Monoclinic Cd2Al8Sb2AsP5Se2 from first principles

This crystal was derived from CdAl4As4Se (R3m; itself a constructed crystal) by replacing 25% of the As by Sb in an ordered pattern, then replacing 83.3% of the As by P in an ordered pattern.

HSE06: hybrid DFT (VASP), gave the structure
r2SCAN: meta-GGA DFT (VASP), relaxed for itself

Computing times, on virtual CPUs of a shared Intel Xeon server
Method | k-points | One run
HSE06 (VASP) | 4×3×1 | not given
r2SCAN (VASP) | 5×3×1 | not given
r2SCAN+D3(BJ) (GPAW) | 5×3×1 | 8.6 min on 2 CPUs
DD-r2SCANH (VASP) | 3×2×1 | not given
One run is the wall time to compute the 20-atom cell from scratch, at fixed geometry with those k-points, plus any analysis of its bands, orbitals and charges, which differs between methods. One run of DD-r2SCANH (VASP) leaves out the run for its permittivity. Semilocal runs correct the energies, forces and stresses of HSE06 (VASP) for a coarse k-mesh, and a single run's time leaves them out.

Spin-orbit coupling is left out of the properties listed below, though the crystal holds Sb. The formation energy's elemental references include orthorhombic P. The HSE06 k-mesh is coarse, which can put its gap about 0.05 eV off.

The crystal is monoclinic (Pm). Its primitive cell in extended XYZ format, in Å:
20
Lattice="0 -4.0413 0 0.9663 0 6.9424 -16.9051 0 -0.0023" pbc="T T T"
Al -9.726 0 1.367
Al -9.078 -2.021 4.79
Al -2.688 -2.021 6.154
Al -3.083 0 2.905
Al -13.067 -2.021 0.795
Al -12.742 0 3.947
Al -5.945 0 5.606
Al -6.431 -2.021 2.014
Sb -2.492 0 0.353
Sb -11.684 -2.021 5.159
P -2.211 -2.021 3.847
P -12.122 0 1.676
P -5.037 -2.021 6.584
P -8.296 0 5.906
P -8.798 -2.021 2.373
As -5.534 0 3.145
Se -15.438 -2.021 1.108
Se -15.112 0 4.363
Cd -15.718 0 6.911
Cd 0.281 -2.021 3.528

Property | HSE06 | r2SCAN
Band gap (eV) | 1.34 | 1.01
Formation energy (eV/atom) | −0.586 | −0.588
Volume per atom (Å³) | 23.71 | 23.75

In HSE06 the gap is nearly direct in this ordered cell; the valence edge is mainly Sb p. PBEsol in the program VASP disagrees on the band gap, giving 0.61 eV. WC in the program GPAW disagrees on the band gap, giving 0.63 eV.

At 0 K, the machine-learned potential PET-OMAD-S finds no imaginary vibration in a supercell of 40 atoms.